Relaxed structures: P-421c Pd4S(001) on Pm-3m RbHgF3(100)

4 cells of Pd4S(001) on 5 of RbHgF3(100), with [100] along [012]; the film is strained by −1.4% and −1.4% in the plane and +2.1% along its normal. The learned potential PET-MAD placed the film on the substrate, for up to three pairs of terminations. DFT then relaxed up to 6 Å on each side of the interface, with the rest of the substrate held and the rest of the film rigid, and the same atoms of each slab alone.

The strained slab of P-421c Pd4S(001) alone (80 Pd and 20 S atoms), relaxed in r2SCAN+rVV10:
100
Lattice="4.5295 9.059 0 -9.059 4.5295 0 0 0 26.88" pbc="T T F"
S -2.217 3.168 6.948
S -6.748 5.441 6.947
S 0.046 7.706 6.948
S -4.482 9.964 6.948
Pd -4.101 2.093 7.732
Pd -0.333 4.241 7.731
Pd -8.628 4.359 7.732
Pd -4.86 6.507 7.73
Pd -1.835 6.624 7.731
Pd 1.934 8.772 7.731
Pd -6.365 8.887 7.732
Pd -2.597 11.035 7.73
Pd -1.341 1.905 8.682
Pd -5.871 4.171 8.677
Pd -3.092 4.43 8.682
Pd 0.923 6.435 8.677
Pd -7.622 6.696 8.686
Pd -3.606 8.699 8.681
Pd -0.828 8.96 8.687
Pd -5.357 11.224 8.682
S 1.184 4.304 9.601
S -3.345 6.566 9.601
S 3.449 8.83 9.601
S -1.081 11.099 9.601
Pd -3.481 2.292 10.514
Pd -0.944 4.042 10.512
Pd -8.01 4.556 10.515
Pd -5.474 6.307 10.512
Pd -1.216 6.821 10.514
Pd 1.321 8.572 10.513
Pd -5.745 9.086 10.514
Pd -3.209 10.837 10.512
Pd -1.14 1.31 11.562
Pd 1.246 2.76 11.562
Pd -5.669 3.575 11.562
Pd -3.284 5.025 11.562
Pd 1.125 5.84 11.561
Pd 3.511 7.29 11.561
Pd -3.405 8.104 11.562
Pd -1.019 9.555 11.562
S -2.21 3.168 12.449
S -6.739 5.433 12.449
S 0.055 7.698 12.449
S -4.474 9.963 12.449
Pd -4.063 2.102 13.341
Pd -0.358 4.236 13.343
Pd -8.592 4.367 13.341
Pd -4.888 6.501 13.343
Pd -1.798 6.631 13.341
Pd 1.907 8.766 13.343
Pd -6.328 8.896 13.341
Pd -2.623 11.03 13.343
Pd -1.339 1.893 14.416
Pd -5.869 4.157 14.416
Pd -3.083 4.444 14.415
Pd 0.926 6.422 14.416
Pd -7.613 6.708 14.415
Pd -3.604 8.687 14.416
Pd -0.819 8.973 14.415
Pd -5.348 11.238 14.415
S 1.189 4.3 15.302
S -3.341 6.564 15.302
S 3.454 8.829 15.302
S -1.076 11.094 15.302
Pd -3.479 2.306 16.173
Pd -0.938 4.032 16.173
Pd -8.008 4.57 16.173
Pd -5.468 6.296 16.173
Pd -1.214 6.835 16.173
Pd 1.326 8.561 16.173
Pd -5.743 9.1 16.173
Pd -3.203 10.826 16.173
Pd -1.15 1.302 17.226
Pd 1.262 2.768 17.226
Pd -5.679 3.567 17.226
Pd -3.268 5.033 17.226
Pd 1.115 5.832 17.226
Pd 3.527 7.298 17.226
Pd -3.414 8.097 17.226
Pd -1.003 9.562 17.226
S -2.213 3.164 18.265
S -6.742 5.429 18.265
S 0.052 7.693 18.265
S -4.478 9.958 18.265
Pd -4.122 2.087 19.035
Pd -0.303 4.246 19.032
Pd -8.652 4.352 19.035
Pd -4.832 6.511 19.032
Pd -1.857 6.617 19.035
Pd 1.962 8.776 19.032
Pd -6.387 8.882 19.035
Pd -2.568 11.041 19.032
Pd -1.316 1.865 19.945
Pd -5.846 4.129 19.945
Pd -3.111 4.47 19.94
Pd 0.949 6.394 19.945
Pd -7.64 6.734 19.94
Pd -3.581 8.659 19.945
Pd -0.846 8.999 19.94
Pd -5.375 11.264 19.94
